Relaxed crystal structures

LiLaSn (F-43m), relaxed in PBE:
{"group": "F-43m", "cell": {"a": 6.867}, "sites": [["La", "4a", 0, 0, 0], ["Li", "4c", 0.25, 0.25, 0.25], ["Sn", "4b", 0.5, 0.5, 0.5]]}

LiLaSn (F-43m), relaxed in PBE:
{"group": "F-43m", "cell": {"a": 7.306}, "sites": [["La", "4a", 0, 0, 0], ["Sn", "4c", 0.25, 0.25, 0.25], ["Li", "4b", 0.5, 0.5, 0.5]]}

LiYSn (F-43m), relaxed in PBE:
{"group": "F-43m", "cell": {"a": 6.578}, "sites": [["Y", "4a", 0, 0, 0], ["Li", "4c", 0.25, 0.25, 0.25], ["Sn", "4b", 0.5, 0.5, 0.5]]}

LiYSn (F-43m), relaxed in PBE:
{"group": "F-43m", "cell": {"a": 7.007}, "sites": [["Y", "4a", 0, 0, 0], ["Sn", "4c", 0.25, 0.25, 0.25], ["Li", "4b", 0.5, 0.5, 0.5]]}

BaSrPt (F-43m), relaxed in PBE:
{"group": "F-43m", "cell": {"a": 7.589}, "sites": [["Ba", "4a", 0, 0, 0], ["Pt", "4c", 0.25, 0.25, 0.25], ["Sr", "4b", 0.5, 0.5, 0.5]]}

BaSrIr (F-43m), relaxed in PBE:
{"group": "F-43m", "cell": {"a": 7.382}, "sites": [["Ba", "4a", 0, 0, 0], ["Ir", "4c", 0.25, 0.25, 0.25], ["Sr", "4b", 0.5, 0.5, 0.5]]}

NaBaPt (F-43m), relaxed in PBE:
{"group": "F-43m", "cell": {"a": 7.345}, "sites": [["Ba", "4a", 0, 0, 0], ["Pt", "4c", 0.25, 0.25, 0.25], ["Na", "4b", 0.5, 0.5, 0.5]]}

BaCaPt (F-43m), relaxed in PBE:
{"group": "F-43m", "cell": {"a": 7.412}, "sites": [["Ba", "4a", 0, 0, 0], ["Pt", "4c", 0.25, 0.25, 0.25], ["Ca", "4b", 0.5, 0.5, 0.5]]}

SrLaIr (F-43m), relaxed in PBE:
{"group": "F-43m", "cell": {"a": 7.163}, "sites": [["La", "4a", 0, 0, 0], ["Ir", "4c", 0.25, 0.25, 0.25], ["Sr", "4b", 0.5, 0.5, 0.5]]}

BaAuBi (F-43m), relaxed in PBE:
{"group": "F-43m", "cell": {"a": 7.44}, "sites": [["Ba", "4a", 0, 0, 0], ["Au", "4c", 0.25, 0.25, 0.25], ["Bi", "4b", 0.5, 0.5, 0.5]]}
